Relaxed structures: C2/m In2Ge2O7(010) on R-3 MgPdF6(21-3-2)

2 cells of In2Ge2O7(010) on 1 of MgPdF6(21-3-2), with [101] along [2-201]; the film is strained by −3.0% and −5.0% in the plane and +5.1% along its normal. The learned potential PET-MAD placed the film on the substrate, for up to three pairs of terminations. DFT then relaxed up to 6 Å on each side of the interface, with the rest of the substrate held and the rest of the film rigid, and the same atoms of each slab alone.

The interface (72 F, 20 Ge, 20 In, 12 Mg, 70 O and 12 Pd atoms), relaxed in r2SCAN+rVV10:
206
Lattice="7.1966 0 0 2.6454 8.2706 0 0 0 56" pbc="T T F"
F 7.378 1.141 6.689
F 7.102 3.781 6.785
F 2.265 2.685 7.45
Pd 7.606 2.462 7.983
F 3.604 0.329 8.242
Mg 3.844 2.186 8.407
F 6.572 5.988 8.4
F 5.742 2.277 8.497
F 8.674 7.591 8.914
F 1.011 1.056 9.237
F 7.861 3.783 9.407
Pd 6.885 7.379 9.595
Mg 3.215 7.534 9.789
F 2.983 5.578 9.938
F 3.218 2.883 10.03
F 5.091 7.214 10.249
F 5.356 4.418 10.494
F 4.504 0.627 10.836
F 7.536 6.176 10.919
Mg 7.207 4.249 11.201
Pd 3.6 4.303 11.254
F 6.837 2.338 11.545
F 2.567 7.918 11.549
F 1.838 4.128 11.976
F 2.071 1.231 12.051
F 4.243 2.993 12.488
F 3.957 5.709 12.485
Mg 3.925 1.037 12.733
Pd 7.508 1.049 12.794
F 6.546 4.705 13.047
F 6.219 7.405 13.107
F 5.746 0.843 13.488
F 8.647 6.293 13.624
F 3.623 8.002 14.005
F 7.847 2.432 14.065
Mg 3.281 6.087 14.33
Pd 6.879 6.087 14.33
F 3.265 1.472 14.595
F 2.938 4.172 14.656
F 5.111 5.881 15.037
F 5.366 3.061 15.172
F 7.54 4.77 15.553
F 7.212 7.47 15.613
Pd 3.598 2.855 15.879
Mg 7.197 2.855 15.879
F 2.63 6.51 16.144
F 6.854 0.94 16.204
F 1.83 2.649 16.585
F 4.731 8.099 16.72
F 4.259 1.537 17.101
F 3.931 4.237 17.161
Pd 2.963 7.893 17.427
Mg 6.561 7.893 17.427
F 6.546 3.278 17.692
F 6.219 5.978 17.752
F 8.392 7.687 18.133
F 8.647 4.866 18.269
F 3.623 6.575 18.65
F 0.651 1.004 18.71
Mg 3.281 4.66 18.975
Pd 6.879 4.66 18.975
F 3.265 0.045 19.24
F 2.938 2.745 19.3
F 5.111 4.454 19.681
F 5.367 1.633 19.817
F 7.54 3.342 20.198
F 7.208 6.041 20.253
Pd 3.602 1.426 20.51
Mg 7.184 1.422 20.563
F 2.638 5.101 20.83
F 9.488 7.767 20.93
F 1.838 1.233 21.214
F 4.67 6.67 21.441
F 4.253 0.102 21.727
F 3.963 2.82 21.768
Mg 6.53 6.442 22.057
Pd 2.912 6.447 22.166
F 6.613 1.848 22.39
F 6.232 4.51 22.38
F 8.339 6.239 22.843
F 1.468 3.511 23.085
F 3.542 5.126 23.419
Mg 3.314 3.167 23.567
F 3.146 7.756 23.561
F 2.729 1.303 23.713
Pd 6.863 3.285 23.696
F 5.882 6.83 23.836
F 5.315 0.372 24.362
F 5.077 3.098 24.352
Pd 3.522 0.094 24.975
F 7.122 4.606 24.979
F 7.452 2.042 25.113
Mg 7.018 0.091 25.354
F 4.422 7.914 25.776
F 3.671 1.729 25.924
F 6.967 7.028 26.093
O 6.858 0.577 27.279
In 7.329 2.56 27.531
O 8.072 4.389 27.523
O 4.616 4.749 27.493
In 5.397 6.623 27.655
O 3.49 0.23 27.932
O 8.697 6.746 28.529
O 3.286 2.854 28.999
Ge 7.967 5.277 29.029
Ge 9.724 8.1 28.963
Ge 4.646 3.947 29.052
Ge 2.894 1.186 29.208
O 1.127 1.52 29.172
O 6.081 2.936 29.184
O 4.01 7.186 29.186
O 6.326 5.805 29.36
O 6.462 0.439 30.506
O 8.349 4.406 30.5
O 4.345 4.64 30.65
O 3.193 0.459 30.782
In 7.34 2.472 30.89
In 5.107 6.641 30.948
In 4.942 0.376 31.966
In 2.682 4.508 31.955
O 5.749 2.33 32.238
O 3.44 6.493 32.224
O 6.765 6.698 32.234
O 1.753 2.604 32.27
O 3.916 1.185 33.75
Ge 5.281 3.091 33.75
O 3.666 3.762 33.749
O 8.837 5.321 33.75
Ge 3.005 7.226 33.75
O 8.587 7.897 33.749
O 1.351 0.362 33.756
Ge 2.278 1.805 33.75
O 6.272 4.497 33.756
Ge 7.199 5.94 33.75
O 5.721 2.353 35.283
O 1.841 2.553 35.276
O 3.446 6.489 35.283
O 6.762 6.688 35.276
In 4.92 0.387 35.535
In 2.644 4.522 35.535
In 7.38 2.454 36.594
In 5.105 6.59 36.594
O 3.263 0.286 36.847
O 8.184 4.421 36.847
O 6.574 0.485 36.856
O 4.298 4.62 36.856
Ge 2.821 1.023 38.38
O 1.205 1.694 38.379
O 3.811 2.429 38.386
O 6.376 3.253 38.38
Ge 4.739 3.872 38.38
Ge 7.742 5.158 38.38
O 6.126 5.83 38.379
O 8.732 6.565 38.386
O 4.101 7.388 38.38
Ge 9.66 8.007 38.38
O 3.261 0.286 39.914
O 6.577 0.485 39.906
O 8.182 4.421 39.914
O 4.301 4.62 39.906
In 7.381 2.454 40.165
In 5.105 6.59 40.165
In 4.92 0.387 41.224
In 2.644 4.522 41.224
O 5.724 2.353 41.477
O 1.837 2.553 41.486
O 3.448 6.489 41.477
O 6.758 6.688 41.486
O 1.351 0.362 43.016
O 3.916 1.185 43.01
Ge 2.278 1.805 43.01
Ge 5.281 3.091 43.01
O 3.666 3.762 43.009
O 6.272 4.497 43.016
O 8.837 5.321 43.01
Ge 7.199 5.94 43.01
Ge 3.005 7.226 43.01
O 8.587 7.897 43.009
O 5.744 2.331 44.525
O 1.82 2.576 44.509
O 3.468 6.466 44.525
O 6.741 6.711 44.509
In 4.9 0.395 44.807
In 2.624 4.53 44.807
In 7.388 2.454 45.826
In 5.112 6.589 45.826
O 3.292 0.327 46.152
O 8.213 4.462 46.152
O 6.436 0.487 46.263
O 4.161 4.623 46.263
O 1.407 1.949 47.514
O 6.306 3.365 47.47
O 6.328 6.085 47.514
O 4.03 7.5 47.47
Ge 2.84 0.962 47.743
Ge 4.607 3.784 47.736
Ge 7.761 5.097 47.743
Ge 9.528 7.919 47.736
O 4.058 2.191 48.059
O 8.979 6.326 48.059
In 7.311 2.427 49.114
In 5.035 6.562 49.114
O 6.714 0.534 49.245
O 4.438 4.669 49.245
O 2.977 0.184 49.34
O 7.898 4.319 49.34

The strained slab of C2/m In2Ge2O7(010) alone (20 Ge, 20 In and 70 O atoms), relaxed in r2SCAN+rVV10:
110
Lattice="7.1966 0 0 2.6454 8.2706 0 0 0 35.84" pbc="T T F"
O 2.988 0.196 6.961
O 7.879 4.32 6.96
O 6.707 0.528 7.051
O 4.455 4.677 7.05
In 7.286 2.426 7.182
In 5.05 6.572 7.18
O 4.051 2.212 8.223
O 8.977 6.329 8.224
Ge 2.848 0.982 8.55
Ge 4.609 3.797 8.562
Ge 7.767 5.104 8.552
Ge 9.53 7.917 8.56
O 1.394 1.943 8.773
O 6.3 3.347 8.837
O 6.326 6.081 8.784
O 4.029 7.482 8.825
O 6.441 0.478 10.04
O 4.164 4.623 10.043
O 3.296 0.343 10.14
O 8.22 4.47 10.142
In 7.389 2.456 10.469
In 5.111 6.6 10.469
In 4.902 0.398 11.492
In 2.626 4.534 11.493
O 5.749 2.336 11.777
O 1.813 2.581 11.796
O 3.472 6.473 11.776
O 6.732 6.718 11.797
O 1.351 0.364 13.296
O 3.916 1.188 13.29
Ge 2.279 1.807 13.29
Ge 5.281 3.093 13.29
O 3.666 3.765 13.289
O 6.272 4.5 13.296
O 8.837 5.324 13.29
Ge 7.2 5.943 13.29
Ge 3.006 7.229 13.29
O 8.587 7.9 13.289
O 5.721 2.356 14.824
O 1.841 2.555 14.816
O 3.446 6.491 14.824
O 6.762 6.691 14.816
In 4.92 0.389 15.075
In 2.645 4.525 15.075
In 7.381 2.457 16.134
In 5.105 6.592 16.134
O 3.264 0.289 16.388
O 6.574 0.488 16.397
O 8.185 4.424 16.388
O 4.298 4.623 16.397
Ge 2.821 1.026 17.92
O 1.206 1.697 17.919
O 3.812 2.432 17.926
O 6.377 3.256 17.92
Ge 4.739 3.875 17.921
Ge 7.742 5.161 17.92
O 6.127 5.832 17.919
O 8.733 6.567 17.926
O 4.101 7.391 17.92
Ge 9.66 8.01 17.921
O 6.577 0.488 19.447
O 4.302 4.623 19.447
O 3.261 0.289 19.454
O 8.182 4.424 19.454
In 7.381 2.457 19.705
In 5.105 6.592 19.705
In 4.92 0.39 20.764
In 2.645 4.525 20.764
O 5.724 2.356 21.018
O 1.838 2.556 21.027
O 3.449 6.492 21.018
O 6.759 6.691 21.027
O 3.666 3.765 22.549
O 8.587 7.9 22.549
O 1.351 0.364 22.557
O 3.916 1.188 22.55
Ge 2.279 1.807 22.551
Ge 5.281 3.093 22.55
O 6.272 4.5 22.557
O 8.837 5.324 22.55
Ge 7.2 5.943 22.551
Ge 3.006 7.229 22.55
O 1.821 2.579 24.049
O 6.742 6.714 24.049
O 5.744 2.334 24.065
O 3.469 6.469 24.065
In 4.9 0.398 24.348
In 2.624 4.533 24.348
In 7.388 2.457 25.367
In 5.113 6.592 25.367
O 3.292 0.329 25.693
O 8.213 4.465 25.693
O 6.437 0.49 25.804
O 4.161 4.625 25.804
O 6.306 3.367 27.011
O 4.03 7.503 27.011
O 1.407 1.952 27.054
O 6.328 6.087 27.054
Ge 2.84 0.965 27.284
Ge 4.607 3.786 27.277
Ge 7.761 5.1 27.284
Ge 9.528 7.922 27.277
O 4.058 2.193 27.599
O 8.979 6.329 27.599
In 7.311 2.429 28.654
In 5.035 6.565 28.654
O 6.714 0.537 28.786
O 4.439 4.672 28.786
O 2.977 0.187 28.881
O 7.898 4.322 28.881
